Relaxed crystal structures

IrSeI (P3m1), relaxed in r2SCAN+rVV10:
{"group": "P3m1", "cell": {"a": 3.81, "c": 5.812}, "sites": [["Ir", "1a", 0, 0, 0], ["Se", "1c", "2/3", "1/3", 0.7894], ["I", "1b", "1/3", "2/3", 0.2636]]}

PdIF (Pc), relaxed in r2SCAN+rVV10:
{"group": "Pc", "cell": {"a": 4.334, "b": 4.574, "c": 6.244, "beta": 83.45}, "sites": [["Pd", "2a", 0, 0.2265, 0], ["I", "2a", 0.3129, 0.6307, 0.1509], ["F", "2a", 0.7845, 0.9208, 0.8092]]}

PdICl (Pc), relaxed in r2SCAN+rVV10:
{"group": "Pc", "cell": {"a": 5.529, "b": 4.404, "c": 6.674, "beta": 81.58}, "sites": [["Pd", "2a", 0, 0.2366, 0], ["I", "2a", 0.2698, 0.607, 0.1684], ["Cl", "2a", 0.7662, 0.9158, 0.8159]]}

PtIF (Pc), relaxed in r2SCAN+rVV10:
{"group": "Pc", "cell": {"a": 4.259, "b": 4.726, "c": 6.253, "beta": 85.26}, "sites": [["Pt", "2a", 0, 0.2263, 0], ["I", "2a", 0.2972, 0.6258, 0.1574], ["F", "2a", 0.7826, 0.921, 0.8046]]}

PtICl (Pc), relaxed in r2SCAN+rVV10:
{"group": "Pc", "cell": {"a": 5.16, "b": 4.766, "c": 6.599, "beta": 83.95}, "sites": [["Pt", "2a", 0, 0.2358, 0], ["I", "2a", 0.2651, 0.6052, 0.1708], ["Cl", "2a", 0.7661, 0.9173, 0.8122]]}
